Relaxed crystal structures

NiRh8 (I4/mmm), relaxed in r2SCAN:
{"group": "I4/mmm", "cell": {"a": 8.001, "c": 3.772}, "sites": [["Rh", "8h", 0.3342, 0.3342, 0], ["Rh", "8i", 0.3327, 0, 0], ["Ni", "2a", 0, 0, 0]]}
